Relaxed structures from a DFT study of P on Si's site next to a vacancy of N in Si3N4 (P63/m); on the N site with 3 Si at a mean 1.74 Å

They can include metastable forms, forms that only their symmetry keeps from distorting, and reference structures, such as a clean host or a free molecule. Many lattices were held, and may come from another functional. Learned potentials proposed many of the starting structures, and made any amorphous part.

A supercell with the defect (95 N, 1 P and 71 Si atoms, charge +1, net moment 1 μB), relaxed in HSE06:
167
Lattice="0 -13.173 0 11.4082 -6.5865 0 -3.8027 6.5865 11.6245" pbc="T T T"
N 8.618 -15.343 0.728
Si 5.397 -14.692 0.726
Si 10.022 -14.32 0.727
N 5.214 -12.968 0.728
N 1.366 -11.189 0.694
N 8.992 -11.193 0.729
Si -0.223 -10.489 0.71
Si 7.4 -10.5 0.732
N -0.005 -8.774 0.723
N 4.822 -8.76 0.735
N 7.607 -8.782 0.738
Si 1.588 -8.099 0.73
Si 9.2 -8.105 0.732
Si 6.226 -7.74 0.744
N 1.416 -6.369 0.735
N 9.007 -6.381 0.722
N 5.171 -4.622 0.715
Si 3.591 -3.907 0.72
N 1.024 -2.166 0.727
N 3.807 -2.193 0.73
Si 2.429 -1.154 0.699
N 2.398 -13.351 2.122
Si 2.209 -11.632 2.131
N 10.372 -17.575 2.161
Si 7.812 -15.846 2.18
N 6.22 -15.145 2.186
N 10.005 -13.362 2.177
Si 5.184 -12.011 2.173
Si 9.83 -11.633 2.183
N 3.802 -10.969 2.172
N 6.592 -10.999 2.184
Si 4.013 -9.255 2.184
N 2.425 -8.556 2.181
N 10.042 -8.542 2.188
N 6.182 -6.786 2.193
Si 1.389 -5.415 2.186
Si 8.973 -5.431 2.172
Si 5.999 -5.057 2.179
N 0.016 -4.359 2.208
N 2.781 -4.374 2.187
N 7.594 -4.388 2.179
Si 0.227 -2.637 2.192
N 8.617 -15.335 3.634
Si 5.399 -14.68 3.636
Si 10.025 -14.314 3.628
N 5.209 -12.961 3.63
N 1.351 -11.203 3.587
N 8.991 -11.192 3.637
Si -0.239 -10.485 3.61
Si 7.401 -10.495 3.633
N -0.005 -8.775 3.626
N 4.823 -8.778 3.641
N 7.608 -8.778 3.644
Si 1.589 -8.104 3.632
Si 9.2 -8.101 3.639
Si 6.22 -7.741 3.641
N 1.42 -6.373 3.637
N 9.003 -6.378 3.628
N 5.161 -4.582 3.633
Si 3.576 -3.866 3.643
Si 2.431 -1.028 3.626
N 1.031 -2.078 3.666
N 3.779 -2.126 3.694
Si 2.215 -11.704 4.986
Si 5.205 -12.025 5.08
N 3.796 -11.024 5.072
N 6.593 -11.002 5.086
Si 4.007 -9.284 5.084
N 2.424 -8.578 5.081
N -1.389 -6.786 5.086
N 6.175 -6.785 5.089
Si 1.383 -5.429 5.089
Si 8.97 -5.434 5.079
Si -1.581 -5.057 5.086
Si 6.001 -5.056 5.081
N 0.015 -4.365 5.097
N 2.773 -4.384 5.094
N 7.594 -4.388 5.083
Si 0.228 -2.652 5.089
Si 7.816 -2.673 5.086
N -1.358 -1.955 5.098
N 6.218 -1.974 5.094
N -1.031 2.17 5.063
N 8.626 -15.347 6.535
N 5.189 -12.978 6.531
N 1.365 -11.344 6.468
N 8.985 -11.201 6.535
Si -0.207 -10.538 6.51
Si 7.398 -10.498 6.538
N 0.015 -8.817 6.527
N 4.82 -8.79 6.534
N 7.604 -8.782 6.538
Si 1.596 -8.118 6.534
Si 9.194 -8.105 6.543
Si -1.364 -7.757 6.529
Si 6.215 -7.747 6.536
N 1.416 -6.389 6.536
N 9.006 -6.382 6.534
N 5.172 -4.598 6.542
Si 5.403 -1.518 6.549
Si 3.578 -3.941 6.556
N 1.067 -2.158 6.57
N 3.769 -2.191 6.603
P 2.435 -1.177 6.584
Si 5.184 -12.027 7.99
N 3.791 -11.003 7.974
N 6.584 -11.008 7.983
Si 4.011 -9.281 7.991
N 2.424 -8.579 7.987
N -1.39 -6.802 7.978
N 6.182 -6.797 7.986
Si 1.377 -5.447 7.996
Si -1.592 -5.077 7.982
Si 6.016 -5.07 7.993
N 0.003 -4.393 7.984
N 2.778 -4.422 8.004
N 7.606 -4.394 7.989
Si 0.208 -2.684 8.027
Si 7.821 -2.679 7.99
N -1.362 -1.962 7.993
N 6.227 -1.976 7.993
N 2.4 -0.276 8.001
Si -2.423 1.149 7.988
Si 2.212 1.479 7.957
N -1.009 2.157 7.973
Si 7.392 -10.501 9.436
N 0.004 -8.799 9.437
N 4.821 -8.776 9.44
N 7.606 -8.785 9.436
Si 1.592 -8.119 9.443
Si -1.374 -7.752 9.431
Si 6.22 -7.746 9.442
N 1.41 -6.392 9.446
N -2.429 -4.622 9.428
N 5.184 -4.623 9.446
Si -2.212 -1.519 9.448
N -2.395 0.205 9.445
N 5.203 0.196 9.44
N 1.373 1.926 9.41
Si -0.207 2.658 9.429
N -2.783 4.407 9.441
Si 3.599 -3.933 9.457
N 1.021 -2.19 9.466
N 3.813 -2.217 9.458
Si 5.4 -1.528 9.454
Si 2.432 -1.198 9.491
Si 5.179 -12.022 10.893
N 3.798 -10.981 10.889
N 6.579 -10.998 10.884
Si 4.014 -9.265 10.898
N 2.426 -8.564 10.897
N -1.403 -6.795 10.874
N 6.192 -6.794 10.893
Si 1.381 -5.438 10.898
Si -1.595 -5.071 10.878
Si 6.019 -5.068 10.9
N -0.002 -4.396 10.895
N 2.787 -4.421 10.906
N 7.61 -4.391 10.903
Si 0.203 -2.681 10.918
Si 7.821 -2.676 10.901
N -1.376 -1.966 10.902
N 6.236 -1.969 10.904
N 2.4 -0.213 10.907
Si -2.418 1.155 10.898
Si 2.209 1.513 10.886
N -1.014 2.174 10.889
